Relaxed structures from a DFT study of an adlayer of atomic Si on Si-terminated NiSi2(111)

They can include metastable forms and reference structures, such as a clean host or a free molecule. Learned potentials proposed many of the starting structures, and made any amorphous part.

A slab (Ni36Si91), relaxed in rev-vdW-DF2 with the first 54 atoms held:
127
Lattice="11.5344 0 0 -5.7672 9.9891 0 0 0 27.5" pbc="T T F"
Si 0 2.22 6
Si 3.845 2.22 6
Si 7.69 2.22 6
Si -1.922 5.55 6
Si 1.922 5.55 6
Si 5.767 5.55 6
Si -3.845 8.879 6
Si 0 8.879 6
Si 3.845 8.879 6
Ni 1.922 1.11 6.785
Ni 5.767 1.11 6.785
Ni 9.612 1.11 6.785
Ni 0 4.44 6.785
Ni 3.845 4.44 6.785
Ni 7.69 4.44 6.785
Ni -1.922 7.769 6.785
Ni 1.922 7.769 6.785
Ni 5.767 7.769 6.785
Si 0 0 7.57
Si 3.845 0 7.57
Si 7.69 0 7.57
Si -1.922 3.33 7.57
Si 1.922 3.33 7.57
Si 5.767 3.33 7.57
Si -3.845 6.659 7.57
Si 0 6.659 7.57
Si 3.845 6.659 7.57
Si 1.922 1.11 9.139
Si 5.767 1.11 9.139
Si 9.612 1.11 9.139
Si 0 4.44 9.139
Si 3.845 4.44 9.139
Si 7.69 4.44 9.139
Si -1.922 7.769 9.139
Si 1.922 7.769 9.139
Si 5.767 7.769 9.139
Ni 0 0 9.924
Ni 3.845 0 9.924
Ni 7.69 0 9.924
Ni -1.922 3.33 9.924
Ni 1.922 3.33 9.924
Ni 5.767 3.33 9.924
Ni -3.845 6.659 9.924
Ni 0 6.659 9.924
Ni 3.845 6.659 9.924
Si 0 2.22 10.709
Si 3.845 2.22 10.709
Si 7.69 2.22 10.709
Si -1.922 5.55 10.709
Si 1.922 5.55 10.709
Si 5.767 5.55 10.709
Si -3.845 8.879 10.709
Si 0 8.879 10.709
Si 3.845 8.879 10.709
Si 3.859 0 12.263
Si -1.895 3.309 12.278
Si 1.953 3.312 12.272
Si 5.794 3.32 12.284
Si -3.825 6.647 12.285
Si 3.872 6.647 12.28
Si 0.02 6.651 12.276
Si -5.74 9.97 12.277
Si 1.949 9.983 12.267
Ni 0.012 8.897 13.026
Ni 0.039 2.197 13.06
Ni 3.875 2.207 13.074
Ni 7.718 2.199 13.078
Ni -1.9 5.528 13.076
Ni 1.95 5.53 13.063
Ni 5.786 5.541 13.098
Ni -3.811 8.872 13.072
Ni 3.865 8.872 13.073
Si -1.888 7.763 13.835
Si 1.922 7.769 13.793
Si 1.961 1.097 13.883
Si 5.792 1.11 13.879
Si 9.654 1.105 13.866
Si 0.03 4.407 13.855
Si 3.87 4.417 13.877
Si 7.705 4.418 13.866
Si 5.798 7.772 13.854
Si 0.066 2.177 15.418
Si 3.885 2.208 15.435
Si 7.743 2.206 15.431
Si -1.906 5.503 15.409
Si 1.958 5.515 15.396
Si -3.796 8.86 15.432
Si -0.012 8.916 15.359
Si 3.866 8.867 15.416
Si 5.797 5.536 15.461
Ni 1.861 7.766 16.106
Ni 9.689 1.087 16.238
Ni 0.053 4.371 16.232
Ni 7.721 4.4 16.232
Ni -1.865 7.736 16.186
Ni 5.796 7.764 16.207
Ni 1.986 1.073 16.263
Ni 5.808 1.128 16.262
Ni 3.873 4.417 16.254
Si -0.001 6.54 16.822
Si 3.791 6.704 16.813
Si -3.796 6.648 16.903
Si 1.974 9.981 16.89
Si -1.877 3.308 16.994
Si 1.979 3.295 17.022
Si 5.807 3.335 17.015
Si -5.699 9.957 16.998
Si -1.845 9.956 17.023
Si 0.972 8.129 18.319
Si 2.015 1.173 18.672
Si 5.825 1.204 18.693
Si 9.804 1.159 18.663
Si 3.934 4.432 18.705
Si 0.14 4.513 18.678
Si 7.817 4.464 18.66
Si -1.457 7.934 18.678
Si 5.936 7.866 18.674
Si 3.873 6.786 19.153
Si -3.553 6.775 19.33
Si 7.809 0.063 19.402
Si 3.928 0.11 19.646
Si -1.769 3.369 19.61
Si 5.889 3.402 19.637
Si 0.151 0.064 19.684
Si 2.011 3.353 19.67
Si -0.052 6.471 20.109
Si 2.088 7.776 20.438

A slab (Ni36Si93), relaxed in rev-vdW-DF2 with the first 54 atoms held:
129
Lattice="11.5344 0 0 -5.7672 9.9891 0 0 0 27.5" pbc="T T F"
Si 0 2.22 6
Si 3.845 2.22 6
Si 7.69 2.22 6
Si -1.922 5.55 6
Si 1.922 5.55 6
Si 5.767 5.55 6
Si -3.845 8.879 6
Si 0 8.879 6
Si 3.845 8.879 6
Ni 1.922 1.11 6.785
Ni 5.767 1.11 6.785
Ni 9.612 1.11 6.785
Ni 0 4.44 6.785
Ni 3.845 4.44 6.785
Ni 7.69 4.44 6.785
Ni -1.922 7.769 6.785
Ni 1.922 7.769 6.785
Ni 5.767 7.769 6.785
Si 0 0 7.57
Si 3.845 0 7.57
Si 7.69 0 7.57
Si -1.922 3.33 7.57
Si 1.922 3.33 7.57
Si 5.767 3.33 7.57
Si -3.845 6.659 7.57
Si 0 6.659 7.57
Si 3.845 6.659 7.57
Si 1.922 1.11 9.139
Si 5.767 1.11 9.139
Si 9.612 1.11 9.139
Si 0 4.44 9.139
Si 3.845 4.44 9.139
Si 7.69 4.44 9.139
Si -1.922 7.769 9.139
Si 1.922 7.769 9.139
Si 5.767 7.769 9.139
Ni 0 0 9.924
Ni 3.845 0 9.924
Ni 7.69 0 9.924
Ni -1.922 3.33 9.924
Ni 1.922 3.33 9.924
Ni 5.767 3.33 9.924
Ni -3.845 6.659 9.924
Ni 0 6.659 9.924
Ni 3.845 6.659 9.924
Si 0 2.22 10.709
Si 3.845 2.22 10.709
Si 7.69 2.22 10.709
Si -1.922 5.55 10.709
Si 1.922 5.55 10.709
Si 5.767 5.55 10.709
Si -3.845 8.879 10.709
Si 0 8.879 10.709
Si 3.845 8.879 10.709
Si -1.892 3.315 12.28
Si 1.955 3.32 12.286
Si 5.793 3.299 12.28
Si -3.812 6.649 12.286
Si 0.025 6.629 12.279
Si 3.875 6.644 12.279
Si -5.742 9.959 12.28
Si -1.892 9.974 12.28
Si 1.955 9.979 12.286
Ni 0.029 2.189 13.013
Ni 5.796 5.519 13.012
Ni 0.029 8.849 13.012
Ni 3.858 2.2 13.081
Ni 7.738 2.215 13.082
Ni -1.909 5.529 13.081
Ni 1.971 5.545 13.082
Ni -3.796 8.874 13.082
Ni 3.859 8.859 13.081
Si 5.806 1.082 13.776
Si 0.039 4.412 13.776
Si 5.806 7.741 13.776
Si 1.937 1.101 13.884
Si 9.663 1.094 13.852
Si 3.895 4.423 13.851
Si 7.704 4.431 13.884
Si -1.872 7.753 13.852
Si 1.937 7.76 13.884
Si 0.038 2.182 15.386
Si 5.805 5.512 15.386
Si 0.038 8.842 15.386
Si 3.877 2.173 15.473
Si 7.767 2.215 15.474
Si -1.89 5.503 15.473
Si 2 5.545 15.474
Si 3.877 8.832 15.474
Si -3.767 8.874 15.474
Ni 5.857 1.043 16.021
Ni 0.09 4.372 16.021
Ni 5.858 7.702 16.021
Ni 1.934 1.095 16.232
Ni 9.714 1.077 16.151
Ni 3.947 4.407 16.151
Ni 7.701 4.425 16.232
Ni -1.82 7.737 16.151
Ni 1.933 7.754 16.232
Si 7.761 0.044 16.946
Si 1.994 3.373 16.946
Si -3.773 6.703 16.946
Si 3.942 0.039 16.983
Si 5.807 3.128 16.974
Si -1.826 3.369 16.982
Si 0.04 6.457 16.974
Si 3.942 6.699 16.982
Si 5.808 9.787 16.975
Si 1.005 1.495 18.423
Si 6.771 4.824 18.423
Si 1.003 8.155 18.423
Si 8.237 0.627 19.229
Si 2.47 3.957 19.229
Si -3.298 7.286 19.229
Si 4.293 0.688 19.299
Si 6.263 2.093 19.288
Si -1.474 4.016 19.298
Si 0.495 5.421 19.285
Si 4.293 7.346 19.298
Si 6.262 8.751 19.288
Si 10.416 1.711 19.618
Si 4.65 5.04 19.619
Si -1.119 8.371 19.618
Si 2.418 1.769 20.306
Si 8.185 5.097 20.306
Si 2.419 8.428 20.305
Si 0.422 0.486 21.004
Si 6.19 3.815 21.006
Si 0.424 7.146 21.001
